Relaxed structures from a DFT study of Si on Al's site next to a vacancy of Al in AlN (P63mc)

They can include metastable forms and reference structures, such as a clean host or a free molecule. Learned potentials proposed many of the starting structures, and made any amorphous part.

A periodic cell (Al148N150Si, net moment 2 μB), relaxed in r2SCAN:
299
Lattice="15.5355 0 0 -7.7677 13.4541 0 0 0 14.9367" pbc="T T T"
Al 0.037 1.798 0.024
Al 3.118 1.802 0.003
Al 6.209 1.802 0.002
Al 9.304 1.777 0.006
Al 12.415 1.757 0.026
Al 1.557 4.489 0.003
Al 4.663 4.489 0.001
Al 7.768 4.483 0
Al 10.87 4.479 0.004
Al -3.11 7.172 0.001
Al 3.103 7.167 0.002
Al 9.319 7.17 0.002
Al 7.749 9.848 0.022
Al -4.668 9.869 0
Al -1.558 9.866 0.002
Al -6.187 12.584 0.024
Al -3.099 12.561 0.002
Al -0.018 12.575 0.011
N 3.088 12.558 1.786
N 0.017 1.807 1.912
N 3.113 1.798 1.904
N 6.215 1.797 1.902
N 9.319 1.79 1.898
N 12.418 1.792 1.906
N -1.556 4.481 1.9
N 1.557 4.489 1.903
N 4.663 4.487 1.901
N 7.769 4.483 1.899
N 10.872 4.483 1.902
N -3.109 7.174 1.901
N -0.002 7.176 1.899
N 3.105 7.172 1.902
N 6.213 7.177 1.899
N 9.322 7.172 1.902
N -4.661 9.867 1.902
N -1.555 9.867 1.901
N 1.551 9.868 1.894
N 4.655 9.86 1.893
N 7.77 9.858 1.909
N -6.194 12.566 1.912
N -3.1 12.56 1.902
N -0.006 12.562 1.903
N 6.236 12.571 2.081
Al 4.674 11.658 2.426
Al 1.56 0.901 2.503
Al 4.662 0.899 2.494
Al 7.761 0.9 2.496
Al 10.872 0.9 2.48
Al 13.995 0.91 2.478
Al 0.004 3.595 2.495
Al 3.109 3.591 2.493
Al 6.214 3.591 2.492
Al 9.32 3.589 2.491
Al 12.426 3.589 2.491
Al -1.555 6.277 2.488
Al 1.553 6.28 2.492
Al 4.661 6.281 2.49
Al 7.766 6.28 2.489
Al 10.874 6.277 2.492
Al -3.109 8.968 2.49
Al -0.003 8.967 2.488
Al 3.108 8.966 2.484
Al 6.21 8.973 2.489
Al 9.323 8.966 2.492
Al -4.652 11.66 2.495
Al -1.557 11.658 2.495
Al 1.539 11.654 2.475
Al 7.786 11.659 2.476
N 1.558 0.9 4.399
N 4.663 0.898 4.393
N 7.766 0.898 4.391
N 10.871 0.886 4.372
N 13.984 0.919 4.393
N 0.002 3.595 4.394
N 3.108 3.59 4.392
N 6.215 3.589 4.392
N 9.321 3.585 4.39
N 12.425 3.589 4.39
N -1.554 6.279 4.389
N 1.552 6.281 4.392
N 4.66 6.28 4.39
N 7.767 6.278 4.389
N 10.875 6.277 4.391
N -3.106 8.968 4.39
N 0 8.971 4.387
N 3.103 8.968 4.383
N 6.212 8.971 4.388
N 9.325 8.965 4.392
N -4.653 11.659 4.394
N -1.551 11.659 4.392
N 1.558 11.666 4.369
N 4.64 11.663 4.355
N 7.785 11.652 4.394
Al 6.214 12.559 4.929
Al 0.002 1.799 4.982
Al 3.11 1.797 4.983
Al 6.214 1.796 4.984
Al 9.321 1.792 4.977
Al 12.428 1.794 4.974
Al -1.555 4.485 4.981
Al 1.555 4.488 4.982
Al 4.661 4.487 4.981
Al 7.768 4.485 4.981
Al 10.874 4.485 4.981
Al -3.107 7.175 4.981
Al -0.001 7.176 4.98
Al 3.107 7.177 4.979
Al 6.213 7.178 4.979
Al 9.321 7.174 4.981
Al -4.66 9.865 4.981
Al -1.554 9.865 4.981
Al 1.555 9.867 4.972
Al 4.657 9.871 4.963
Al 7.77 9.865 4.977
Al -6.21 12.556 4.981
Al -3.104 12.558 4.984
Al 0.001 12.558 4.977
Al 3.108 12.554 4.98
N 6.211 12.556 6.85
N 0 1.796 6.881
N 3.11 1.796 6.881
N 6.216 1.794 6.883
N 9.321 1.793 6.876
N 12.423 1.793 6.874
N -1.556 4.485 6.88
N 1.554 4.487 6.882
N 4.661 4.486 6.881
N 7.768 4.485 6.881
N 10.873 4.484 6.881
N -3.108 7.175 6.881
N -0.002 7.177 6.881
N 3.106 7.178 6.88
N 6.214 7.175 6.878
N 9.321 7.174 6.88
N -4.66 9.865 6.88
N -1.554 9.866 6.882
N 1.552 9.868 6.872
N 4.658 9.868 6.866
N 7.767 9.864 6.878
N -6.212 12.558 6.881
N -3.105 12.558 6.882
N 0.001 12.557 6.876
N 3.104 12.557 6.874
Al 1.555 0.898 7.465
Al 4.661 0.897 7.471
Al 7.769 0.896 7.47
Al 10.874 0.897 7.465
Al 13.98 0.89 7.456
Al -0.001 3.589 7.469
Al 3.107 3.59 7.47
Al 6.214 3.589 7.471
Al 9.321 3.587 7.47
Al 12.428 3.586 7.469
Al -1.554 6.278 7.472
Al 1.553 6.28 7.47
Al 4.66 6.281 7.469
Al 7.766 6.28 7.47
Al 10.874 6.278 7.471
Al -3.108 8.969 7.471
Al 0.001 8.97 7.47
Al 3.108 8.973 7.466
Al 6.211 8.971 7.463
Al 9.32 8.969 7.468
Al -4.661 11.659 7.469
Al -1.553 11.66 7.47
Al 1.552 11.658 7.468
Al 4.665 11.661 7.455
Al 7.762 11.663 7.456
N 1.555 0.898 9.362
N 4.661 0.897 9.37
N 7.768 0.896 9.372
N 10.872 0.898 9.362
N 13.979 0.892 9.363
N -0.002 3.588 9.368
N 3.107 3.589 9.37
N 6.214 3.589 9.371
N 9.32 3.585 9.372
N 12.428 3.584 9.37
N -1.555 6.277 9.373
N 1.552 6.279 9.37
N 4.659 6.28 9.369
N 7.766 6.279 9.37
N 10.874 6.277 9.371
N -3.108 8.968 9.371
N 0.001 8.97 9.373
N 3.105 8.973 9.368
N 6.209 8.97 9.363
N 9.321 8.969 9.367
N -4.66 11.659 9.368
N -1.553 11.66 9.371
N 1.55 11.658 9.365
N 4.66 11.659 9.353
N 7.762 11.662 9.36
Al -0.001 1.791 9.95
Al 7.764 9.867 9.949
Al -6.217 12.558 9.949
Al 3.109 12.554 9.942
Al 3.106 1.795 9.958
Al 6.213 1.795 9.958
Al 9.322 1.792 9.96
Al 12.427 1.789 9.954
Al -1.555 4.481 9.962
Al 1.552 4.484 9.959
Al 4.659 4.487 9.958
Al 7.767 4.486 9.96
Al 10.875 4.483 9.959
Al -3.109 7.174 9.961
Al -0.001 7.175 9.961
Al 3.106 7.178 9.958
Al 6.212 7.179 9.958
Al 9.32 7.177 9.959
Al -4.664 9.867 9.96
Al -1.555 9.866 9.959
Al 1.554 9.868 9.963
Al 4.66 9.872 9.963
Al -3.109 12.557 9.959
Al 0 12.555 9.96
Al 6.206 12.551 9.96
N 0.002 1.788 11.845
N 7.763 9.865 11.845
N -6.216 12.562 11.844
N 3.099 12.559 11.827
N 3.108 1.796 11.858
N 6.214 1.795 11.858
N 9.324 1.788 11.869
N 12.419 1.781 11.858
N -1.558 4.477 11.864
N 1.551 4.483 11.858
N 4.66 4.487 11.858
N 7.769 4.484 11.861
N 10.875 4.48 11.86
N -3.109 7.173 11.861
N -0.003 7.176 11.862
N 3.104 7.177 11.856
N 6.213 7.178 11.859
N 9.32 7.175 11.859
N -4.665 9.867 11.861
N -1.557 9.866 11.86
N 1.552 9.875 11.872
N 4.659 9.873 11.859
N 6.197 12.546 11.865
N -3.107 12.558 11.859
N 0.002 12.555 11.866
Al 1.553 0.896 12.444
Al 4.659 0.898 12.446
Al 7.763 0.897 12.446
Al 10.874 0.872 12.428
Al 13.986 0.875 12.44
Al 0 3.578 12.449
Al 3.106 3.589 12.447
Al 6.213 3.59 12.446
Al 9.322 3.585 12.447
Al -1.556 6.273 12.45
Al 1.553 6.277 12.448
Al 4.658 6.282 12.446
Al 7.765 6.281 12.447
Al 10.873 6.276 12.447
Al -3.112 8.969 12.449
Al -0.002 8.97 12.448
Al 6.21 8.979 12.445
Al 9.313 8.973 12.449
Al -4.668 11.663 12.448
Al -1.556 11.659 12.446
Al 1.566 11.671 12.439
Al 7.755 11.667 12.434
Al 12.426 3.573 12.45
Al 3.112 8.971 12.456
Al 4.64 11.668 12.497
N 1.572 0.906 14.347
N 4.666 0.899 14.348
N 7.758 0.9 14.347
N 13.999 1.087 14.297
N 0.01 3.594 14.349
N 3.112 3.592 14.349
N 6.215 3.59 14.347
N 9.326 3.566 14.35
N 1.549 6.276 14.347
N 4.659 6.278 14.347
N 7.764 6.277 14.349
N 10.873 6.27 14.348
N -3.11 8.968 14.35
N 0.002 8.981 14.349
N 6.194 8.984 14.346
N 9.318 8.959 14.35
N 4.394 11.62 14.33
N 7.955 11.567 14.293
N -4.642 11.665 14.349
N -1.544 11.66 14.348
N 10.857 0.779 14.375
N 12.409 3.561 14.353
N -1.558 6.271 14.35
N 3.091 8.943 14.351
N 1.583 11.722 14.384
Al -1.557 4.468 14.935
Al -0.002 7.175 14.934
Al 6.205 7.185 14.934
Al 1.566 9.862 14.935
Al 4.634 9.895 14.929
Si 3.103 12.521 14.925

A periodic cell (Al148N150Si, charge -1, net moment 1 μB), relaxed in r2SCAN:
299
Lattice="15.5355 0 0 -7.7677 13.4541 0 0 0 14.9367" pbc="T T T"
Al 6.195 1.783 0.012
Al 9.312 1.791 0.006
Al 12.429 1.795 0.005
Al -1.555 4.487 0.002
Al 1.553 4.487 0.002
Al 4.66 4.479 0.002
Al 7.763 4.484 0.003
Al 10.872 4.489 0.005
Al -3.107 7.189 0.002
Al 0 7.179 0.002
Al 3.108 7.177 0.001
Al 6.216 7.179 0.003
Al 9.322 7.189 0.002
Al 1.553 9.869 0.002
Al 4.663 9.87 0.002
Al -3.11 12.548 0.046
Al -0.016 12.55 0.011
Al -6.206 12.577 0.048
Al 3.105 12.556 0.004
Al 6.223 12.553 0.012
N -4.653 9.636 1.825
N -2.954 12.62 1.842
N 2.997 1.748 1.925
N 0.068 1.8 1.938
N 6.19 1.815 1.908
N 9.316 1.796 1.904
N 12.441 1.799 1.905
N -1.549 4.479 1.903
N 1.554 4.494 1.903
N 4.644 4.473 1.904
N 7.762 4.488 1.903
N 10.873 4.489 1.905
N -3.095 7.168 1.903
N 0.006 7.173 1.903
N 3.11 7.175 1.901
N 6.211 7.179 1.904
N 9.311 7.177 1.903
N -1.533 9.859 1.895
N 1.564 9.863 1.902
N 4.66 9.866 1.902
N 7.77 9.892 1.899
N 0.032 12.549 1.905
N 3.109 12.559 1.902
N 6.182 12.556 1.906
N -6.401 12.771 1.872
Al 4.638 0.828 2.489
Si 1.529 0.876 2.48
Al 7.745 0.887 2.482
Al 10.873 0.897 2.488
Al 13.988 0.883 2.489
Al 0.009 3.611 2.502
Al 3.089 3.582 2.495
Al 6.208 3.586 2.495
Al 9.316 3.589 2.491
Al 12.426 3.592 2.493
Al -1.547 6.278 2.493
Al 1.558 6.286 2.493
Al 4.659 6.276 2.491
Al 7.763 6.279 2.494
Al 10.875 6.291 2.492
Al -3.065 8.974 2.517
Al 0.007 8.974 2.492
Al 3.112 8.969 2.492
Al 6.219 8.983 2.49
Al 9.293 8.98 2.521
Al -1.571 11.669 2.485
Al 1.559 11.66 2.494
Al 4.653 11.66 2.495
Al 7.782 11.7 2.491
N 1.542 0.91 4.277
N 4.653 0.9 4.388
N 7.764 0.897 4.387
N 10.874 0.898 4.39
N 13.981 0.9 4.386
N 0 3.595 4.394
N 3.101 3.586 4.388
N 6.211 3.591 4.394
N 9.319 3.589 4.392
N 12.428 3.59 4.393
N -1.55 6.275 4.393
N 1.556 6.279 4.393
N 4.659 6.277 4.391
N 7.765 6.276 4.394
N 10.874 6.278 4.393
N -3.095 8.958 4.402
N 0.006 8.966 4.394
N 3.11 8.967 4.393
N 6.214 8.971 4.392
N 9.312 8.96 4.404
N -1.538 11.652 4.394
N 1.561 11.658 4.395
N 4.655 11.66 4.395
N 7.753 11.662 4.389
N -4.664 11.638 4.653
Al -6.195 12.527 4.938
Al -3.125 12.532 4.948
Al -0.008 1.799 4.965
Al 3.113 1.785 4.96
Al 6.205 1.787 4.97
Al 9.315 1.792 4.975
Al 12.425 1.795 4.978
Al -1.557 4.487 4.985
Al 1.554 4.489 4.985
Al 4.66 4.483 4.98
Al 7.764 4.483 4.982
Al 10.871 4.486 4.981
Al -3.106 7.175 4.985
Al 0.001 7.178 4.982
Al 3.109 7.177 4.982
Al 6.214 7.178 4.98
Al 9.319 7.175 4.986
Al -4.658 9.874 4.986
Al -1.554 9.873 4.984
Al 1.555 9.867 4.981
Al 4.662 9.867 4.982
Al 7.772 9.875 4.984
Al -0.004 12.553 4.974
Al 3.105 12.557 4.983
Al 6.213 12.554 4.978
N 0.001 1.798 6.86
N 3.093 1.791 6.859
N 6.215 1.801 6.874
N 9.321 1.795 6.878
N 12.428 1.795 6.879
N -1.554 4.482 6.883
N 1.553 4.487 6.881
N 4.657 4.484 6.879
N 7.766 4.483 6.882
N 10.874 4.482 6.882
N -3.103 7.162 6.885
N 0.002 7.172 6.883
N 3.107 7.175 6.883
N 6.211 7.175 6.881
N 9.315 7.164 6.885
N -4.662 9.814 6.909
N -1.55 9.862 6.887
N 1.557 9.865 6.882
N 4.66 9.866 6.883
N 7.765 9.867 6.884
N -6.256 12.591 6.872
N -3.071 12.576 6.887
N 0.01 12.558 6.879
N 3.107 12.559 6.883
N 6.202 12.56 6.878
Al -4.662 11.66 7.343
Al 1.546 0.897 7.474
Al 4.661 0.894 7.456
Al 7.764 0.896 7.463
Al 10.873 0.898 7.469
Al 13.982 0.896 7.463
Al 0 3.587 7.466
Al 3.104 3.582 7.463
Al 6.212 3.585 7.467
Al 9.319 3.586 7.47
Al 12.426 3.587 7.471
Al -1.552 6.276 7.473
Al 1.554 6.279 7.473
Al 4.66 6.277 7.471
Al 7.764 6.275 7.472
Al 10.874 6.277 7.471
Al -3.106 8.961 7.475
Al 0 8.97 7.469
Al 3.108 8.97 7.472
Al 6.215 8.971 7.47
Al 9.32 8.961 7.475
Al -1.551 11.664 7.464
Al 1.554 11.661 7.468
Al 4.658 11.661 7.471
Al 7.764 11.669 7.462
N -4.665 11.662 9.311
N 1.55 0.906 9.368
N 4.657 0.906 9.359
N 7.767 0.899 9.365
N 10.874 0.899 9.371
N 13.981 0.9 9.364
N -0.001 3.588 9.367
N 3.105 3.589 9.363
N 6.212 3.589 9.369
N 9.32 3.587 9.371
N 12.427 3.587 9.373
N -1.552 6.275 9.373
N 1.554 6.277 9.373
N 4.66 6.277 9.372
N 7.764 6.276 9.372
N 10.874 6.276 9.371
N -3.101 8.963 9.374
N 0.006 8.966 9.368
N 3.108 8.968 9.372
N 6.21 8.968 9.37
N 9.312 8.964 9.375
N -1.548 11.658 9.366
N 1.556 11.66 9.369
N 4.66 11.661 9.372
N 7.76 11.66 9.363
Al -4.661 9.88 9.927
Al -6.206 12.55 9.928
Al -3.119 12.552 9.923
Al -0.002 1.794 9.959
Al 3.108 1.795 9.953
Al 6.21 1.791 9.955
Al 9.317 1.792 9.961
Al 12.429 1.793 9.961
Al -1.553 4.484 9.962
Al 1.554 4.482 9.959
Al 4.659 4.482 9.959
Al 7.765 4.483 9.961
Al 10.873 4.485 9.962
Al -3.108 7.175 9.96
Al 0 7.176 9.961
Al 3.108 7.176 9.961
Al 6.214 7.176 9.961
Al 9.32 7.175 9.96
Al -1.551 9.867 9.951
Al 1.554 9.867 9.959
Al 4.661 9.867 9.961
Al 7.765 9.869 9.955
Al -0.002 12.558 9.955
Al 3.106 12.558 9.961
Al 6.216 12.558 9.959
N 3.106 1.798 11.847
N -4.661 9.873 11.839
N -1.549 9.864 11.846
N -6.214 12.557 11.831
N -3.112 12.558 11.832
N -0.006 1.797 11.856
N 6.213 1.793 11.854
N 9.319 1.793 11.862
N 12.429 1.793 11.864
N -1.553 4.484 11.863
N 1.553 4.483 11.862
N 4.658 4.484 11.861
N 7.765 4.484 11.861
N 10.873 4.484 11.863
N -3.108 7.172 11.858
N 0.001 7.175 11.86
N 3.108 7.176 11.861
N 6.213 7.176 11.862
N 9.321 7.173 11.858
N 1.555 9.867 11.858
N 4.661 9.868 11.86
N 7.764 9.87 11.854
N 0.002 12.56 11.852
N 3.107 12.559 11.86
N 6.215 12.562 11.86
Al 1.555 0.892 12.427
Al 4.656 0.891 12.442
Al 1.553 6.279 12.449
Al -3.107 8.975 12.431
Al -0.001 8.973 12.448
Al 3.107 8.972 12.45
Al 9.323 8.975 12.433
Al -4.663 11.669 12.444
Al -1.56 11.661 12.436
Al 7.777 11.665 12.449
Al 7.761 0.894 12.453
Al 10.872 0.897 12.452
Al 13.984 0.897 12.456
Al 0 3.585 12.453
Al 3.107 3.582 12.452
Al 6.212 3.582 12.451
Al 9.318 3.587 12.452
Al 12.427 3.588 12.452
Al -1.555 6.281 12.45
Al 4.661 6.278 12.451
Al 7.768 6.279 12.451
Al 10.874 6.281 12.452
Al 6.217 8.973 12.451
Al 1.549 11.662 12.45
Al 4.663 11.663 12.451
N 1.552 0.905 14.311
N 4.645 0.905 14.333
N 6.212 3.586 14.349
N 1.555 6.278 14.349
N -3.101 8.972 14.325
N 0.004 8.967 14.346
N 3.11 8.97 14.349
N 9.319 8.973 14.328
N -4.672 11.673 14.341
N -1.551 11.651 14.318
N 1.553 11.661 14.347
N 4.662 11.663 14.348
N 7.774 11.665 14.344
N 7.759 0.896 14.353
N 10.874 0.9 14.353
N 13.99 0.902 14.364
N -0.001 3.584 14.358
N 3.104 3.582 14.359
N 9.319 3.589 14.352
N 12.427 3.59 14.352
N -1.553 6.279 14.35
N 4.661 6.276 14.352
N 7.768 6.28 14.35
N 10.875 6.283 14.352
N 6.217 8.972 14.351
Al 0.021 1.784 14.933
Al 3.091 1.775 14.919
Al -4.656 9.89 14.907
Al -1.555 9.874 14.933
Al 7.777 9.877 14.934

A periodic cell (Al148N150Si, charge -2), relaxed in r2SCAN:
299
Lattice="15.5355 0 0 -7.7677 13.4541 0 0 0 14.9367" pbc="T T T"
Al 6.192 1.78 0.016
Al 9.312 1.791 0.009
Al 12.431 1.794 0.008
Al -1.555 4.488 0.005
Al 1.553 4.487 0.005
Al 4.66 4.479 0.004
Al 7.763 4.486 0.006
Al 10.872 4.493 0.009
Al -3.111 7.198 0.016
Al -0.004 7.18 0.004
Al 3.107 7.177 0.003
Al 6.219 7.178 0.004
Al 9.323 7.196 0.016
Al -1.566 9.872 0
Al 1.55 9.868 0.005
Al 4.665 9.868 0.005
Al 7.785 9.872 0
Al -0.022 12.547 0.016
Al 6.23 12.549 0.015
Al 3.105 12.554 0.007
Al -4.659 9.876 0.063
Al -3.117 12.542 0.063
Al -6.191 12.564 0.054
N -4.663 9.667 1.847
N -2.94 12.648 1.847
N 0.069 1.802 1.94
N 2.997 1.754 1.927
N 6.197 1.828 1.91
N 9.317 1.793 1.907
N 12.444 1.795 1.907
N -1.544 4.471 1.905
N 1.554 4.495 1.905
N 4.643 4.474 1.906
N 7.758 4.482 1.905
N 10.874 4.482 1.907
N -3.08 7.142 1.907
N 9.291 7.145 1.908
N 0.009 7.171 1.904
N 3.109 7.175 1.903
N 6.206 7.174 1.905
N -1.54 9.856 1.895
N 1.562 9.86 1.904
N 4.66 9.863 1.904
N 7.768 9.882 1.898
N 0.036 12.548 1.908
N 3.112 12.556 1.904
N 6.187 12.552 1.908
N -6.404 12.779 1.874
Al 4.649 0.837 2.489
Si 1.531 0.878 2.481
Al 7.742 0.885 2.481
Al 10.874 0.895 2.489
Al 13.993 0.878 2.49
Al 0.01 3.61 2.503
Al 3.089 3.583 2.497
Al 6.209 3.59 2.498
Al 9.315 3.589 2.491
Al 12.428 3.591 2.493
Al -1.548 6.275 2.494
Al 1.556 6.287 2.494
Al 4.657 6.277 2.492
Al 7.761 6.274 2.496
Al 10.873 6.298 2.483
Al -3.135 8.991 2.479
Al -0.008 8.975 2.49
Al 3.11 8.969 2.493
Al 6.229 8.979 2.488
Al 9.353 8.984 2.482
Al -1.586 11.668 2.48
Al 1.558 11.658 2.494
Al 4.658 11.657 2.494
Al 7.797 11.686 2.487
N 1.542 0.917 4.279
N 4.658 0.913 4.391
N 7.765 0.898 4.389
N 10.876 0.897 4.392
N 13.983 0.899 4.388
N 0.001 3.596 4.397
N 3.101 3.589 4.392
N 6.211 3.595 4.398
N 9.319 3.588 4.393
N 12.429 3.588 4.394
N -1.545 6.271 4.396
N 1.557 6.28 4.395
N 4.657 6.277 4.393
N 7.759 6.272 4.398
N 10.874 6.276 4.391
N -3.093 8.956 4.394
N 0.007 8.966 4.394
N 3.109 8.967 4.395
N 6.212 8.969 4.392
N 9.308 8.956 4.395
N -1.536 11.654 4.394
N 1.563 11.657 4.397
N 4.656 11.659 4.396
N 7.755 11.662 4.387
N -4.661 11.662 4.776
Al -6.204 12.538 4.95
Al -0.007 1.801 4.967
Al 3.114 1.787 4.962
Al 6.208 1.792 4.973
Al 9.316 1.792 4.975
Al 12.427 1.794 4.978
Al -1.557 4.488 4.986
Al 1.554 4.49 4.986
Al 4.66 4.484 4.981
Al 7.765 4.485 4.984
Al 10.872 4.489 4.977
Al -3.106 7.181 4.972
Al -0.001 7.179 4.981
Al 3.108 7.178 4.983
Al 6.215 7.178 4.979
Al 9.319 7.18 4.974
Al -4.659 9.873 4.951
Al -1.562 9.87 4.972
Al 1.552 9.866 4.98
Al 4.664 9.866 4.98
Al 7.78 9.87 4.972
Al -3.112 12.546 4.955
Al -0.004 12.552 4.972
Al 3.107 12.556 4.982
Al 6.216 12.551 4.976
N -0.001 1.803 6.863
N 3.093 1.793 6.862
N 6.219 1.807 6.877
N 9.323 1.795 6.879
N 12.428 1.795 6.88
N -1.554 4.481 6.885
N 1.553 4.488 6.883
N 4.657 4.485 6.882
N 7.767 4.483 6.885
N 10.874 4.48 6.881
N -3.1 7.159 6.878
N 0.003 7.173 6.883
N 3.107 7.175 6.884
N 6.21 7.175 6.882
N 9.313 7.16 6.879
N -4.662 9.797 6.896
N -1.549 9.863 6.881
N 1.557 9.865 6.883
N 4.659 9.866 6.883
N 7.764 9.869 6.879
N -6.28 12.607 6.88
N -3.046 12.593 6.895
N 0.017 12.56 6.878
N 3.108 12.559 6.884
N 6.198 12.56 6.877
Al -4.661 11.661 7.251
Al 1.544 0.901 7.48
Al 4.666 0.899 7.461
Al 7.765 0.896 7.463
Al 10.874 0.898 7.47
Al 13.983 0.896 7.463
Al -0.001 3.589 7.468
Al 3.104 3.583 7.465
Al 6.214 3.588 7.47
Al 9.32 3.587 7.469
Al 12.426 3.588 7.471
Al -1.554 6.277 7.47
Al 1.553 6.281 7.474
Al 4.66 6.279 7.472
Al 7.767 6.277 7.469
Al 10.874 6.28 7.463
Al -3.108 8.96 7.463
Al -0.002 8.971 7.466
Al 3.108 8.971 7.472
Al 6.218 8.972 7.467
Al 9.322 8.961 7.464
Al -1.545 11.665 7.464
Al 1.555 11.661 7.468
Al 4.658 11.661 7.471
Al 7.76 11.668 7.463
N -4.664 11.663 9.278
N 1.55 0.91 9.372
N 4.658 0.911 9.362
N 7.768 0.899 9.366
N 10.875 0.898 9.373
N 13.982 0.899 9.365
N -0.001 3.588 9.369
N 3.105 3.591 9.365
N 6.213 3.59 9.371
N 9.321 3.587 9.372
N 12.428 3.587 9.373
N -1.551 6.275 9.371
N 1.554 6.277 9.374
N 4.659 6.278 9.373
N 7.764 6.276 9.37
N 10.874 6.276 9.366
N -3.098 8.961 9.364
N 0.006 8.966 9.366
N 3.108 8.969 9.372
N 6.21 8.967 9.368
N 9.31 8.962 9.366
N -1.543 11.657 9.365
N 1.557 11.66 9.37
N 4.66 11.662 9.373
N 7.758 11.659 9.364
Al -4.661 9.887 9.909
Al -1.554 9.866 9.949
Al -6.197 12.544 9.916
Al -3.126 12.547 9.909
Al -0.001 1.793 9.963
Al 3.108 1.795 9.956
Al 6.211 1.791 9.958
Al 9.318 1.793 9.963
Al 12.429 1.793 9.963
Al -1.554 4.486 9.963
Al 1.553 4.483 9.962
Al 4.659 4.483 9.961
Al 7.766 4.485 9.962
Al 10.873 4.488 9.962
Al -3.109 7.178 9.957
Al -0.002 7.177 9.96
Al 3.107 7.176 9.963
Al 6.215 7.177 9.961
Al 9.321 7.178 9.957
Al 1.552 9.867 9.96
Al 4.662 9.867 9.961
Al 7.768 9.868 9.953
Al -0.003 12.557 9.957
Al 3.106 12.557 9.963
Al 6.219 12.557 9.961
N 3.106 1.799 11.848
N -4.661 9.873 11.82
N -1.549 9.864 11.841
N 7.763 9.869 11.848
N -6.211 12.554 11.824
N -3.113 12.556 11.823
N -0.005 1.796 11.858
N 6.214 1.793 11.855
N 9.319 1.793 11.864
N 12.429 1.793 11.866
N -1.553 4.484 11.863
N 1.553 4.483 11.864
N 4.658 4.484 11.862
N 7.766 4.484 11.861
N 10.874 4.485 11.862
N -3.109 7.172 11.852
N 0 7.175 11.859
N 3.107 7.176 11.862
N 6.213 7.176 11.86
N 9.321 7.172 11.852
N 1.554 9.867 11.858
N 4.661 9.867 11.86
N 0.002 12.56 11.853
N 3.108 12.558 11.862
N 6.216 12.561 11.862
Al 1.557 0.885 12.428
Al 4.655 0.885 12.442
Al -3.113 8.979 12.437
Al 9.329 8.978 12.438
Al -1.565 11.66 12.437
Al 7.783 11.663 12.449
Al 7.761 0.893 12.457
Al 10.873 0.896 12.455
Al 13.986 0.895 12.46
Al -0.001 3.585 12.455
Al 3.107 3.58 12.454
Al 6.213 3.582 12.454
Al 9.319 3.588 12.455
Al 12.427 3.59 12.454
Al -1.559 6.284 12.453
Al 1.551 6.28 12.451
Al 4.662 6.278 12.453
Al 7.772 6.282 12.453
Al 10.874 6.286 12.456
Al -0.006 8.974 12.45
Al 3.107 8.973 12.452
Al 6.221 8.973 12.452
Al -4.66 11.658 12.453
Al 1.548 11.662 12.453
Al 4.664 11.662 12.453
N 1.554 0.901 14.312
N 4.644 0.906 14.331
N 6.211 3.586 14.349
N -1.553 6.277 14.349
N 1.554 6.278 14.35
N 7.767 6.278 14.348
N -3.098 8.97 14.318
N 0.005 8.967 14.346
N 6.214 8.97 14.35
N 9.312 8.97 14.318
N -4.668 11.664 14.339
N -1.551 11.652 14.317
N 1.554 11.661 14.349
N 4.663 11.662 14.35
N 7.777 11.663 14.344
N 7.76 0.895 14.356
N 10.875 0.899 14.355
N 13.99 0.9 14.366
N 0 3.583 14.359
N 3.103 3.583 14.36
N 9.32 3.587 14.353
N 12.427 3.588 14.353
N 4.66 6.276 14.352
N 10.874 6.282 14.353
N 3.109 8.97 14.35
Al 0.025 1.781 14.935
Al 3.093 1.771 14.92
